Relaxed structures: Sr4WSnO8

A uniaxial stress strained Sr4WSnO8 along [100]. Positive strain is tensile. The atoms and the rest of the lattice relaxed, so that the only stress is the imposed one.

Sr4WSnO8 (P4/mmm), relaxed in r2SCAN (VASP):
{"group": "P4/mmm", "cell": {"a": 3.981, "c": 12.819}, "sites": [["O", "2e", 0, 0.5, 0.5], ["O", "2f", 0, 0.5, 0], ["O", "2g", 0, 0, 0.1633], ["O", "2h", 0.5, 0.5, 0.3369], ["Sn", "1d", 0.5, 0.5, 0.5], ["Sr", "2g", 0, 0, 0.3522], ["Sr", "2h", 0.5, 0.5, 0.148], ["W", "1a", 0, 0, 0]]}

Sr4WSnO8 (P4/mmm), relaxed in PBEsol (VASP):
{"group": "P4/mmm", "cell": {"a": 3.972, "c": 12.717}, "sites": [["O", "2e", 0, 0.5, 0.5], ["O", "2f", 0, 0.5, 0], ["O", "2g", 0, 0, 0.1635], ["O", "2h", 0.5, 0.5, 0.3355], ["Sn", "1d", 0.5, 0.5, 0.5], ["Sr", "2g", 0, 0, 0.352], ["Sr", "2h", 0.5, 0.5, 0.1474], ["W", "1a", 0, 0, 0]]}

Sr4WSnO8 (P4/mmm), +1.5% uniaxial strain along [100], relaxed in r2SCAN (VASP):
{"group": "Pmmm", "cell": {"a": 3.974, "b": 4.04, "c": 12.762}, "sites": [["O", "1b", 0.5, 0, 0], ["O", "1d", 0.5, 0, 0.5], ["O", "1e", 0, 0.5, 0], ["O", "1g", 0, 0.5, 0.5], ["O", "2q", 0, 0, 0.1633], ["O", "2t", 0.5, 0.5, 0.3367], ["Sn", "1h", 0.5, 0.5, 0.5], ["Sr", "2q", 0, 0, 0.3527], ["Sr", "2t", 0.5, 0.5, 0.1474], ["W", "1a", 0, 0, 0]]}

Sr4WSnO8 (P4/mmm), +1.5% uniaxial strain along [100], relaxed in PBEsol (VASP):
{"group": "Pmmm", "cell": {"a": 3.966, "b": 4.031, "c": 12.66}, "sites": [["O", "1b", 0.5, 0, 0], ["O", "1d", 0.5, 0, 0.5], ["O", "1e", 0, 0.5, 0], ["O", "1g", 0, 0.5, 0.5], ["O", "2q", 0, 0, 0.1635], ["O", "2t", 0.5, 0.5, 0.3354], ["Sn", "1h", 0.5, 0.5, 0.5], ["Sr", "2q", 0, 0, 0.3525], ["Sr", "2t", 0.5, 0.5, 0.1468], ["W", "1a", 0, 0, 0]]}

Sr4WSnO8 (P4/mmm), +3% uniaxial strain along [100], relaxed in r2SCAN (VASP):
{"group": "Pmmm", "cell": {"a": 3.969, "b": 4.1, "c": 12.697}, "sites": [["O", "1b", 0.5, 0, 0], ["O", "1d", 0.5, 0, 0.5], ["O", "1e", 0, 0.5, 0], ["O", "1g", 0, 0.5, 0.5], ["O", "2q", 0, 0, 0.1632], ["O", "2t", 0.5, 0.5, 0.3365], ["Sn", "1h", 0.5, 0.5, 0.5], ["Sr", "2q", 0, 0, 0.3531], ["Sr", "2t", 0.5, 0.5, 0.1465], ["W", "1a", 0, 0, 0]]}

Sr4WSnO8 (P4/mmm), +3% uniaxial strain along [100], relaxed in PBEsol (VASP):
{"group": "Pmmm", "cell": {"a": 3.961, "b": 4.091, "c": 12.598}, "sites": [["O", "1b", 0.5, 0, 0], ["O", "1d", 0.5, 0, 0.5], ["O", "1e", 0, 0.5, 0], ["O", "1g", 0, 0.5, 0.5], ["O", "2q", 0, 0, 0.1634], ["O", "2t", 0.5, 0.5, 0.3351], ["Sn", "1h", 0.5, 0.5, 0.5], ["Sr", "2q", 0, 0, 0.353], ["Sr", "2t", 0.5, 0.5, 0.1459], ["W", "1a", 0, 0, 0]]}

Sr4WSnO8 (P4/mmm), +4.5% uniaxial strain along [100], relaxed in r2SCAN (VASP):
{"group": "Pmmm", "cell": {"a": 3.965, "b": 4.16, "c": 12.631}, "sites": [["O", "1b", 0.5, 0, 0], ["O", "1d", 0.5, 0, 0.5], ["O", "1e", 0, 0.5, 0], ["O", "1g", 0, 0.5, 0.5], ["O", "2q", 0, 0, 0.1629], ["O", "2t", 0.5, 0.5, 0.3362], ["Sn", "1h", 0.5, 0.5, 0.5], ["Sr", "2q", 0, 0, 0.3535], ["Sr", "2t", 0.5, 0.5, 0.1455], ["W", "1a", 0, 0, 0]]}

Sr4WSnO8 (P4/mmm), +4.5% uniaxial strain along [100], relaxed in PBEsol (VASP):
{"group": "Pmmm", "cell": {"a": 3.958, "b": 4.151, "c": 12.536}, "sites": [["O", "1b", 0.5, 0, 0], ["O", "1d", 0.5, 0, 0.5], ["O", "1e", 0, 0.5, 0], ["O", "1g", 0, 0.5, 0.5], ["O", "2q", 0, 0, 0.1631], ["O", "2t", 0.5, 0.5, 0.3347], ["Sn", "1h", 0.5, 0.5, 0.5], ["Sr", "2q", 0, 0, 0.3535], ["Sr", "2t", 0.5, 0.5, 0.145], ["W", "1a", 0, 0, 0]]}

Sr4WSnO8 (P4/mmm), +4.5% uniaxial strain along [100], other dimensions held, relaxed in r2SCAN (VASP):
{"group": "Pmmm", "cell": {"a": 3.981, "b": 4.16, "c": 12.819}, "sites": [["O", "1b", 0.5, 0, 0], ["O", "1d", 0.5, 0, 0.5], ["O", "1e", 0, 0.5, 0], ["O", "1g", 0, 0.5, 0.5], ["O", "2q", 0, 0, 0.162], ["O", "2t", 0.5, 0.5, 0.3372], ["Sn", "1h", 0.5, 0.5, 0.5], ["Sr", "2q", 0, 0, 0.3532], ["Sr", "2t", 0.5, 0.5, 0.1461], ["W", "1a", 0, 0, 0]]}

Sr4WSnO8 (P4/mmm), +4.5% uniaxial strain along [100], other dimensions held, relaxed in PBEsol (VASP):
{"group": "Pmmm", "cell": {"a": 3.972, "b": 4.151, "c": 12.717}, "sites": [["O", "1b", 0.5, 0, 0], ["O", "1d", 0.5, 0, 0.5], ["O", "1e", 0, 0.5, 0], ["O", "1g", 0, 0.5, 0.5], ["O", "2q", 0, 0, 0.1619], ["O", "2t", 0.5, 0.5, 0.3354], ["Sn", "1h", 0.5, 0.5, 0.5], ["Sr", "2q", 0, 0, 0.353], ["Sr", "2t", 0.5, 0.5, 0.1456], ["W", "1a", 0, 0, 0]]}
